Relaxed surfaces of OsNi11P4 (P1)

Miller indices refer to the conventional cell with roughly a = 6.7 Å, b = 6.7 Å, c = 4.4 Å, alpha = 71.0°, beta = 71.0°, gamma = 83.9°. A slab's termination, or an adsorbate's site, needn't be the most stable one. Unless it was free, the lattice is the bulk crystal's, which may come from another functional.

A (100) slab (22 Ni, 2 Os and 8 P atoms), relaxed in RPBE with the first 12 atoms held:
32
Lattice="4.4415 0 0 2.1448 6.4684 0 0 0 25.8346" pbc="T T F"
Ni 5.327 6.33 10.9
P 2.128 4.459 11.233
P 4.235 1.613 11.771
Ni 4.349 4.024 11.796
Os 1.981 2.304 12.216
Ni 3.145 6.217 12.211
Ni 3.204 0.43 13.62
Ni 1.87 4.502 13.619
Ni 4.333 2.722 13.964
P 4.13 5.065 13.996
P 2.129 2.298 14.571
Ni 0.933 0.345 14.892
Ni 0.989 0.091 7.402
Ni 4.187 4.039 7.41
P 1.982 4.713 7.546
Ni 2.047 2.484 7.627
P 4.265 1.876 7.891
Ni 5.29 6.467 8.406
Ni 5.488 3.882 9.475
Ni 3.248 5.178 9.518
Ni 1.053 1.2 9.804
Ni 3.319 2.485 9.866
Ni 3.168 4.112 15.871
Ni 5.309 5.438 15.963
Ni 3.263 1.415 16.161
Ni 1.015 2.709 16.331
Ni 0.711 0.287 17.37
P 3.955 4.941 17.904
Ni 1.731 4.317 18.143
Os 3.883 2.691 18.261
Ni 2.961 0.23 18.415
P 1.65 2.026 18.552

A (100) slab with N added as an adsorbate (1 N, 44 Ni, 4 Os and 16 P atoms), relaxed in RPBE with the first 44 atoms held:
65
Lattice="-2.2967 6.4684 0 -8.883 0 0 0 0 25.8346" pbc="T T F"
Ni -7.894 0.091 6.152
Ni -3.453 0.091 6.152
Ni -9.138 4.039 6.16
Ni -4.696 4.039 6.16
P -6.901 4.713 6.296
P -2.46 4.713 6.296
Ni -6.836 2.484 6.377
Ni -2.395 2.484 6.377
P -9.059 1.876 6.641
P -4.618 1.876 6.641
Ni -8.035 6.467 7.156
Ni -3.593 6.467 7.156
Ni -7.837 3.882 8.225
Ni -3.395 3.882 8.225
Ni -10.077 5.178 8.268
Ni -5.635 5.178 8.268
Ni -7.83 1.2 8.554
Ni -3.388 1.2 8.554
Ni -5.564 2.485 8.616
Ni -1.122 2.485 8.616
Ni -7.997 6.33 9.65
Ni -3.556 6.33 9.65
P -6.755 4.459 9.983
P -2.314 4.459 9.983
P -9.089 1.613 10.521
P -4.648 1.613 10.521
Ni -8.976 4.024 10.546
Ni -4.534 4.024 10.546
Os -6.902 2.304 10.966
Os -2.461 2.304 10.966
Ni -10.179 6.217 10.961
Ni -5.738 6.217 10.961
Ni -5.679 0.43 12.37
Ni -1.238 0.43 12.37
Ni -7.013 4.502 12.369
Ni -2.571 4.502 12.369
Ni -8.992 2.722 12.714
Ni -4.55 2.722 12.714
P -9.195 5.065 12.746
P -4.753 5.065 12.746
P -6.754 2.298 13.321
P -2.313 2.298 13.321
Ni -7.95 0.345 13.642
Ni -3.509 0.345 13.642
Ni -10.164 4.074 14.581
Ni -5.73 4.109 14.552
Ni -8.002 5.407 14.72
Ni -3.533 5.393 14.684
Ni -5.704 1.415 15.047
Ni -1.252 1.39 14.98
Ni -7.941 2.663 15.021
Ni -3.539 2.673 15.11
Ni -8.058 0.076 16.09
Ni -3.616 0.075 16.073
P -4.733 4.67 16.541
P -9.204 4.747 16.633
Ni -6.929 4.11 16.819
Ni -2.543 4.108 16.874
P -7.003 1.844 17.056
P -2.577 1.81 17.054
Os -9.225 2.531 17.117
Ni -3.648 6.459 17.116
Ni -5.748 0.062 17.153
Os -4.766 2.55 17.743
N -4.727 2.654 19.408

A (100) slab with N added as an adsorbate (1 N, 44 Ni, 4 Os and 16 P atoms), relaxed in RPBE with the first 44 atoms held:
65
Lattice="-2.2967 6.4684 0 -8.883 0 0 0 0 25.8346" pbc="T T F"
Ni -7.894 0.091 6.152
Ni -3.453 0.091 6.152
Ni -9.138 4.039 6.16
Ni -4.696 4.039 6.16
P -6.901 4.713 6.296
P -2.46 4.713 6.296
Ni -6.836 2.484 6.377
Ni -2.395 2.484 6.377
P -9.059 1.876 6.641
P -4.618 1.876 6.641
Ni -8.035 6.467 7.156
Ni -3.593 6.467 7.156
Ni -7.837 3.882 8.225
Ni -3.395 3.882 8.225
Ni -10.077 5.178 8.268
Ni -5.635 5.178 8.268
Ni -7.83 1.2 8.554
Ni -3.388 1.2 8.554
Ni -5.564 2.485 8.616
Ni -1.122 2.485 8.616
Ni -7.997 6.33 9.65
Ni -3.556 6.33 9.65
P -6.755 4.459 9.983
P -2.314 4.459 9.983
P -9.089 1.613 10.521
P -4.648 1.613 10.521
Ni -8.976 4.024 10.546
Ni -4.534 4.024 10.546
Os -6.902 2.304 10.966
Os -2.461 2.304 10.966
Ni -10.179 6.217 10.961
Ni -5.738 6.217 10.961
Ni -5.679 0.43 12.37
Ni -1.238 0.43 12.37
Ni -7.013 4.502 12.369
Ni -2.571 4.502 12.369
Ni -8.992 2.722 12.714
Ni -4.55 2.722 12.714
P -9.195 5.065 12.746
P -4.753 5.065 12.746
P -6.754 2.298 13.321
P -2.313 2.298 13.321
Ni -7.95 0.345 13.642
Ni -3.509 0.345 13.642
Ni -10.148 4.123 14.605
Ni -5.726 4.121 14.593
Ni -7.995 5.438 14.685
Ni -3.59 5.476 14.717
Ni -5.581 1.411 14.877
Ni -1.218 1.461 14.982
Ni -3.45 2.809 15.043
Ni -7.849 2.656 15.115
Ni -8.167 0.254 16.096
Ni -3.626 0.447 16.154
P -9.337 4.932 16.602
P -4.975 4.986 16.606
Ni -7.17 4.328 16.882
Ni -2.7 4.318 16.874
Os -5.064 2.739 16.975
Ni -5.888 0.237 17.104
Os -9.425 2.699 17.122
Ni -1.406 0.133 17.277
P -7.227 2.005 17.328
P -2.929 2.139 17.437
N -1.673 1.608 18.431

A (100) slab with O added as an adsorbate (44 Ni, 1 O, 4 Os and 16 P atoms), relaxed in RPBE with the first 44 atoms held:
65
Lattice="-2.2967 6.4684 0 -8.883 0 0 0 0 25.8346" pbc="T T F"
Ni -7.894 0.091 6.152
Ni -3.453 0.091 6.152
Ni -9.138 4.039 6.16
Ni -4.696 4.039 6.16
P -6.901 4.713 6.296
P -2.46 4.713 6.296
Ni -6.836 2.484 6.377
Ni -2.395 2.484 6.377
P -9.059 1.876 6.641
P -4.618 1.876 6.641
Ni -8.035 6.467 7.156
Ni -3.593 6.467 7.156
Ni -7.837 3.882 8.225
Ni -3.395 3.882 8.225
Ni -10.077 5.178 8.268
Ni -5.635 5.178 8.268
Ni -7.83 1.2 8.554
Ni -3.388 1.2 8.554
Ni -5.564 2.485 8.616
Ni -1.122 2.485 8.616
Ni -7.997 6.33 9.65
Ni -3.556 6.33 9.65
P -6.755 4.459 9.983
P -2.314 4.459 9.983
P -9.089 1.613 10.521
P -4.648 1.613 10.521
Ni -8.976 4.024 10.546
Ni -4.534 4.024 10.546
Os -6.902 2.304 10.966
Os -2.461 2.304 10.966
Ni -10.179 6.217 10.961
Ni -5.738 6.217 10.961
Ni -5.679 0.43 12.37
Ni -1.238 0.43 12.37
Ni -7.013 4.502 12.369
Ni -2.571 4.502 12.369
Ni -8.992 2.722 12.714
Ni -4.55 2.722 12.714
P -9.195 5.065 12.746
P -4.753 5.065 12.746
P -6.754 2.298 13.321
P -2.313 2.298 13.321
Ni -7.95 0.345 13.642
Ni -3.509 0.345 13.642
Ni -5.734 4.1 14.538
Ni -10.163 4.072 14.579
Ni -7.993 5.402 14.717
Ni -3.525 5.378 14.684
Ni -1.263 1.378 14.984
Ni -7.95 2.656 15.016
Ni -5.699 1.425 15.062
Ni -3.542 2.664 15.142
Ni -5.886 6.457 16.049
Ni -8.044 0.043 16.101
P -4.691 4.578 16.518
P -9.158 4.709 16.629
Ni -6.907 4.068 16.82
Ni -2.479 4.087 16.888
P -6.973 1.811 17.034
P -2.585 1.764 17.028
Ni -5.711 0.036 17.135
Os -9.213 2.48 17.121
Ni -3.645 6.403 17.11
Os -4.764 2.525 17.758
O -4.666 2.577 19.478

A (100) slab with O added as an adsorbate (44 Ni, 1 O, 4 Os and 16 P atoms), relaxed in RPBE with the first 44 atoms held:
65
Lattice="-2.2967 6.4684 0 -8.883 0 0 0 0 25.8346" pbc="T T F"
Ni -7.894 0.091 6.152
Ni -3.453 0.091 6.152
Ni -9.138 4.039 6.16
Ni -4.696 4.039 6.16
P -6.901 4.713 6.296
P -2.46 4.713 6.296
Ni -6.836 2.484 6.377
Ni -2.395 2.484 6.377
P -9.059 1.876 6.641
P -4.618 1.876 6.641
Ni -8.035 6.467 7.156
Ni -3.593 6.467 7.156
Ni -7.837 3.882 8.225
Ni -3.395 3.882 8.225
Ni -10.077 5.178 8.268
Ni -5.635 5.178 8.268
Ni -7.83 1.2 8.554
Ni -3.388 1.2 8.554
Ni -5.564 2.485 8.616
Ni -1.122 2.485 8.616
Ni -7.997 6.33 9.65
Ni -3.556 6.33 9.65
P -6.755 4.459 9.983
P -2.314 4.459 9.983
P -9.089 1.613 10.521
P -4.648 1.613 10.521
Ni -8.976 4.024 10.546
Ni -4.534 4.024 10.546
Os -6.902 2.304 10.966
Os -2.461 2.304 10.966
Ni -10.179 6.217 10.961
Ni -5.738 6.217 10.961
Ni -5.679 0.43 12.37
Ni -1.238 0.43 12.37
Ni -7.013 4.502 12.369
Ni -2.571 4.502 12.369
Ni -8.992 2.722 12.714
Ni -4.55 2.722 12.714
P -9.195 5.065 12.746
P -4.753 5.065 12.746
P -6.754 2.298 13.321
P -2.313 2.298 13.321
Ni -7.95 0.345 13.642
Ni -3.509 0.345 13.642
Ni -10.152 4.1 14.6
Ni -5.721 4.122 14.61
Ni -3.56 5.438 14.684
Ni -8.024 5.472 14.701
Ni -1.149 1.418 14.891
Ni -5.619 1.467 14.957
Ni -3.418 2.647 15.149
Ni -7.862 2.74 15.062
Ni -8.133 0.313 16.096
Ni -3.705 0.305 16.116
P -9.367 4.942 16.629
P -4.918 4.939 16.589
Ni -2.682 4.319 16.815
Ni -7.146 4.338 16.867
Os -9.438 2.694 16.996
Ni -5.902 0.216 17.133
Ni -1.43 0.185 17.106
Os -5.061 2.739 17.125
P -7.245 2.03 17.303
P -2.706 1.948 17.395
O -3.772 2.115 18.619

A (100) slab (44 Ni, 4 Os and 16 P atoms), relaxed in RPBE with the first 44 atoms held:
64
Lattice="-2.2967 6.4684 0 -8.883 0 0 0 0 25.8346" pbc="T T F"
Ni -7.894 0.091 6.152
Ni -3.453 0.091 6.152
Ni -9.138 4.039 6.16
Ni -4.696 4.039 6.16
P -6.901 4.713 6.296
P -2.46 4.713 6.296
Ni -6.836 2.484 6.377
Ni -2.395 2.484 6.377
P -9.059 1.876 6.641
P -4.618 1.876 6.641
Ni -8.035 6.467 7.156
Ni -3.593 6.467 7.156
Ni -7.837 3.882 8.225
Ni -3.395 3.882 8.225
Ni -10.077 5.178 8.268
Ni -5.635 5.178 8.268
Ni -7.83 1.2 8.554
Ni -3.388 1.2 8.554
Ni -5.564 2.485 8.616
Ni -1.122 2.485 8.616
Ni -7.997 6.33 9.65
Ni -3.556 6.33 9.65
P -6.755 4.459 9.983
P -2.314 4.459 9.983
P -9.089 1.613 10.521
P -4.648 1.613 10.521
Ni -8.976 4.024 10.546
Ni -4.534 4.024 10.546
Os -6.902 2.304 10.966
Os -2.461 2.304 10.966
Ni -10.179 6.217 10.961
Ni -5.738 6.217 10.961
Ni -5.679 0.43 12.37
Ni -1.238 0.43 12.37
Ni -7.013 4.502 12.369
Ni -2.571 4.502 12.369
Ni -8.992 2.722 12.714
Ni -4.55 2.722 12.714
P -9.195 5.065 12.746
P -4.753 5.065 12.746
P -6.754 2.298 13.321
P -2.313 2.298 13.321
Ni -7.95 0.345 13.642
Ni -3.509 0.345 13.642
Ni -10.159 4.109 14.621
Ni -5.716 4.111 14.619
Ni -8.018 5.433 14.713
Ni -3.573 5.438 14.713
Ni -5.623 1.407 14.912
Ni -1.182 1.412 14.915
Ni -7.869 2.699 15.082
Ni -3.432 2.7 15.078
Ni -8.168 0.274 16.119
Ni -3.725 0.275 16.115
P -9.364 4.929 16.656
P -4.924 4.93 16.654
Ni -7.147 4.31 16.89
Ni -2.708 4.309 16.893
Os -9.436 2.681 17.017
Os -4.993 2.682 17.013
Ni -5.917 0.216 17.17
Ni -1.477 0.216 17.17
P -7.224 2.017 17.293
P -2.784 2.015 17.299
